Relaxed crystal structures

NbIr (P4/mmm), relaxed in PBE:
{"group": "P4/mmm", "cell": {"a": 2.872, "c": 3.893}, "sites": [["Nb", "1a", 0, 0, 0], ["Ir", "1d", 0.5, 0.5, 0.5]]}

NbIrSn (F-43m), relaxed in PBE:
{"group": "F-43m", "cell": {"a": 6.235}, "sites": [["Sn", "4a", 0, 0, 0], ["Nb", "4b", 0.5, 0.5, 0.5], ["Ir", "4c", 0.25, 0.25, 0.25]]}

NbIrGe (Pnma), relaxed in PBE:
{"group": "Pnma", "cell": {"a": 6.502, "b": 3.922, "c": 7.459}, "sites": [["Nb", "4c", 0.0263, 0.25, 0.6793], ["Ir", "4c", 0.1436, 0.25, 0.0615], ["Ge", "4c", 0.7585, 0.25, 0.123]]}

NbIrGe (F-43m), relaxed in PBE:
{"group": "F-43m", "cell": {"a": 6.02}, "sites": [["Ge", "4a", 0, 0, 0], ["Nb", "4b", 0.5, 0.5, 0.5], ["Ir", "4c", 0.25, 0.25, 0.25]]}

NbIrSb (F-43m), relaxed in PBE:
{"group": "F-43m", "cell": {"a": 6.251}, "sites": [["Sb", "4a", 0, 0, 0], ["Nb", "4b", 0.5, 0.5, 0.5], ["Ir", "4c", 0.25, 0.25, 0.25]]}

NbIrGa (F-43m), relaxed in PBE:
{"group": "F-43m", "cell": {"a": 6.045}, "sites": [["Ga", "4a", 0, 0, 0], ["Nb", "4b", 0.5, 0.5, 0.5], ["Ir", "4c", 0.25, 0.25, 0.25]]}

LiNbIrGa (F-43m), relaxed in PBE:
{"group": "F-43m", "cell": {"a": 6.161}, "sites": [["Ga", "4a", 0, 0, 0], ["Nb", "4b", 0.5, 0.5, 0.5], ["Ir", "4c", 0.25, 0.25, 0.25], ["Li", "4d", 0.75, 0.75, 0.75]]}

Nb2Ir2BeGa2 (P-4m2), relaxed in PBE:
{"group": "P-4m2", "cell": {"a": 4.256, "c": 6.159}, "sites": [["Ir", "1a", 0, 0, 0], ["Ir", "1c", 0.5, 0.5, 0.5], ["Be", "1b", 0.5, 0.5, 0], ["Ga", "2g", 0, 0.5, 0.2565], ["Nb", "2g", 0, 0.5, 0.7391]]}

Nb2Ir2GaGe (P-4m2), relaxed in PBE:
{"group": "P-4m2", "cell": {"a": 4.266, "c": 6.031}, "sites": [["Ga", "1a", 0, 0, 0], ["Ge", "1c", 0.5, 0.5, 0.5], ["Nb", "1b", 0.5, 0.5, 0], ["Nb", "1d", 0, 0, 0.5], ["Ir", "2g", 0, 0.5, 0.2526]]}

Nb2Ir2BeGa2 (I-42d), relaxed in PBE:
{"group": "I-42d", "cell": {"a": 6.137, "c": 11.817}, "sites": [["Be", "4a", 0, 0, 0], ["Ir", "8c", 0, 0, 0.2397], ["Ga", "8d", 0.2654, 0.25, 0.125], ["Nb", "8d", 0.733, 0.25, 0.125]]}

NbIrSi (Pnma), relaxed in PBE:
{"group": "Pnma", "cell": {"a": 6.454, "b": 3.812, "c": 7.323}, "sites": [["Nb", "4c", 0.0242, 0.25, 0.6723], ["Ir", "4c", 0.1458, 0.25, 0.0632], ["Si", "4c", 0.7692, 0.25, 0.1245]]}
